Relaxed structures from a DFT study of SiH4 adsorbed on Ru(0001) precovered with 1.9 acac per nm²

They can include metastable forms and reference structures, such as a clean host or a free molecule. Learned potentials proposed many of the starting structures, and made any amorphous part.

A slab (C15H25O6Ru100Si), relaxed in rev-vdW-DF2 with the first 50 atoms held:
147
Lattice="13.5531 0 0 -6.7765 11.7373 0 0 0 27.5" pbc="T T F"
Ru 0 1.565 6
Ru 2.711 1.565 6
Ru 5.421 1.565 6
Ru 8.132 1.565 6
Ru 10.842 1.565 6
Ru -1.355 3.912 6
Ru 1.355 3.912 6
Ru 4.066 3.912 6
Ru 6.777 3.912 6
Ru 9.487 3.912 6
Ru -2.711 6.26 6
Ru 0 6.26 6
Ru 2.711 6.26 6
Ru 5.421 6.26 6
Ru 8.132 6.26 6
Ru -4.066 8.607 6
Ru -1.355 8.607 6
Ru 1.355 8.607 6
Ru 4.066 8.607 6
Ru 6.776 8.607 6
Ru -5.421 10.955 6
Ru -2.711 10.955 6
Ru 0 10.955 6
Ru 2.711 10.955 6
Ru 5.421 10.955 6
Ru 1.355 0.782 8.138
Ru 4.066 0.782 8.138
Ru 6.777 0.782 8.138
Ru 9.487 0.782 8.138
Ru 12.198 0.782 8.138
Ru 0 3.13 8.138
Ru 2.711 3.13 8.138
Ru 5.421 3.13 8.138
Ru 8.132 3.13 8.138
Ru 10.843 3.13 8.138
Ru -1.355 5.477 8.138
Ru 1.355 5.477 8.138
Ru 4.066 5.477 8.138
Ru 6.777 5.477 8.138
Ru 9.487 5.477 8.138
Ru -2.711 7.825 8.138
Ru 0 7.825 8.138
Ru 2.711 7.825 8.138
Ru 5.421 7.825 8.138
Ru 8.132 7.825 8.138
Ru -4.066 10.172 8.138
Ru -1.355 10.172 8.138
Ru 1.355 10.172 8.138
Ru 4.066 10.172 8.138
Ru 6.777 10.172 8.138
Ru 10.845 1.556 10.247
Ru 1.35 3.916 10.247
Ru -5.415 10.959 10.247
Ru 0 1.565 10.252
Ru 2.721 1.569 10.261
Ru 5.427 1.557 10.286
Ru 8.142 1.561 10.268
Ru -1.363 3.918 10.262
Ru 4.052 3.921 10.267
Ru 6.775 3.892 10.285
Ru 9.487 3.894 10.268
Ru -2.705 6.267 10.286
Ru 0.005 6.269 10.275
Ru 2.702 6.255 10.267
Ru 5.404 6.273 10.285
Ru 8.152 6.266 10.286
Ru -4.064 8.615 10.269
Ru -1.361 8.608 10.286
Ru 1.356 8.6 10.286
Ru 4.056 8.608 10.285
Ru 6.79 8.615 10.267
Ru -2.706 10.946 10.275
Ru 5.419 10.944 10.261
Ru 0.005 10.96 10.285
Ru 2.702 10.957 10.275
Ru 1.35 0.819 12.311
Ru 4.059 0.756 12.324
Ru 12.235 0.77 12.311
Ru -0.025 3.103 12.311
Ru 5.353 3.175 12.334
Ru 9.487 5.394 12.338
Ru -1.328 5.479 12.324
Ru 6.779 5.476 12.283
Ru -0.051 7.846 12.337
Ru 5.496 7.863 12.335
Ru 1.366 10.116 12.336
Ru -1.308 10.207 12.336
Ru 4.052 10.191 12.323
Ru 9.536 0.729 12.409
Ru 6.76 0.805 12.376
Ru 2.667 3.098 12.399
Ru 10.897 3.104 12.401
Ru 1.291 5.467 12.408
Ru 4.124 5.504 12.445
Ru -2.721 7.795 12.374
Ru 2.74 7.825 12.372
Ru 8.132 7.762 12.443
Ru -4.044 10.234 12.406
Ru 6.771 10.223 12.399
Ru 8.077 3.164 12.452
O 7.594 1.834 14.06
O 4.617 4.197 14.081
O 8.967 4.246 14.08
O 3.222 6.597 14.061
O -4.028 8.001 14.061
O 6.749 7.98 14.08
C 8.806 1.216 14.368
C 10.112 3.505 14.372
C 3.402 3.58 14.372
C 2.081 5.859 14.369
C 6.817 9.34 14.373
C -4.101 9.358 14.367
C 10 2.053 14.455
C 2.203 4.407 14.457
C -5.425 9.972 14.455
H 10.833 1.578 14.98
H 4.328 1.746 15.033
H 1.373 3.926 14.98
H -2.322 5.226 15.035
H 0.935 7.565 15.033
H -2.057 9.492 15.047
H 4.764 9.452 15.026
H -5.431 10.931 14.979
H 1.116 11.122 15.056
C 8.656 0.107 15.387
C 3.549 2.451 15.369
C 11.012 4.199 15.371
C 1.191 6.55 15.379
C -3.064 9.788 15.382
C 5.763 9.774 15.368
H 2.602 1.906 15.485
H -1.595 3.653 15.488
H 0.26 5.988 15.535
H -3.079 10.877 15.523
H 5.763 10.866 15.487
H 2.828 11.309 15.529
H 1.724 6.637 16.343
H 5.959 9.301 16.347
H 8.335 0.534 16.355
H 3.855 2.859 16.35
H 10.504 4.258 16.35
H -3.267 9.296 16.351
H 1.472 6.366 18.831
H 3.804 6.424 19.519
H 2.534 4.355 19.686
Si 2.466 5.838 19.807
H 2.045 6.205 21.188
